Relaxed crystal structures

ThPa2Te2 (I4/mmm), relaxed in r2SCAN+rVV10:
{"group": "I4/mmm", "cell": {"a": 3.827, "c": 18.052}, "sites": [["Th", "2a", 0, 0, 0], ["Pa", "4e", 0, 0, 0.2201], ["Te", "4e", 0, 0, 0.3962]]}

Hf2WTe2 (I4/mmm), relaxed in r2SCAN+rVV10:
{"group": "I4/mmm", "cell": {"a": 3.594, "c": 17.921}, "sites": [["W", "2a", 0, 0, 0], ["Hf", "4e", 0, 0, 0.4148], ["Te", "4e", 0, 0, 0.1647]]}

Th5OsTe4 (P4/m), relaxed in r2SCAN+rVV10:
{"group": "P4/m", "cell": {"a": 8.64, "c": 3.679}, "sites": [["Os", "1a", 0, 0, 0], ["Te", "4j", 0.4103, 0.201, 0], ["Th", "1d", 0.5, 0.5, 0.5], ["Th", "4k", 0.0899, 0.2722, 0.5]]}

Hf2MoTe2 (I4/mmm), relaxed in r2SCAN+rVV10:
{"group": "I4/mmm", "cell": {"a": 3.604, "c": 17.932}, "sites": [["Mo", "2a", 0, 0, 0], ["Hf", "4e", 0, 0, 0.4151], ["Te", "4e", 0, 0, 0.1641]]}

Hf4TaReTe4 (Cmmm), relaxed in r2SCAN+rVV10:
{"group": "Cmmm", "cell": {"a": 5.097, "b": 17.869, "c": 5.094}, "sites": [["Ta", "2a", 0, 0, 0], ["Re", "2c", 0.5, 0, 0.5], ["Hf", "4i", 0, 0.4145, 0], ["Hf", "4j", 0, 0.0858, 0.5], ["Te", "4i", 0, 0.1662, 0], ["Te", "4j", 0, 0.3362, 0.5]]}

TaRe (Pm-3m), relaxed in r2SCAN+rVV10:
{"group": "Pm-3m", "cell": {"a": 3.179}, "sites": [["Ta", "1a", 0, 0, 0], ["Re", "1b", 0.5, 0.5, 0.5]]}

Hf2WTe2 (I4/mmm), relaxed in optB88-vdW:
{"group": "I4/mmm", "cell": {"a": 3.61, "c": 18.156}, "sites": [["W", "2a", 0, 0, 0], ["Hf", "4e", 0, 0, 0.4162], ["Te", "4e", 0, 0, 0.1646]]}

Hf4WMoTe4 (Cmmm), relaxed in r2SCAN+rVV10:
{"group": "Cmmm", "cell": {"a": 5.09, "b": 17.92, "c": 5.09}, "sites": [["W", "2a", 0, 0, 0], ["Mo", "2c", 0.5, 0, 0.5], ["Hf", "4i", 0, 0.4149, 0], ["Hf", "4j", 0, 0.0851, 0.5], ["Te", "4i", 0, 0.1644, 0], ["Te", "4j", 0, 0.3356, 0.5]]}
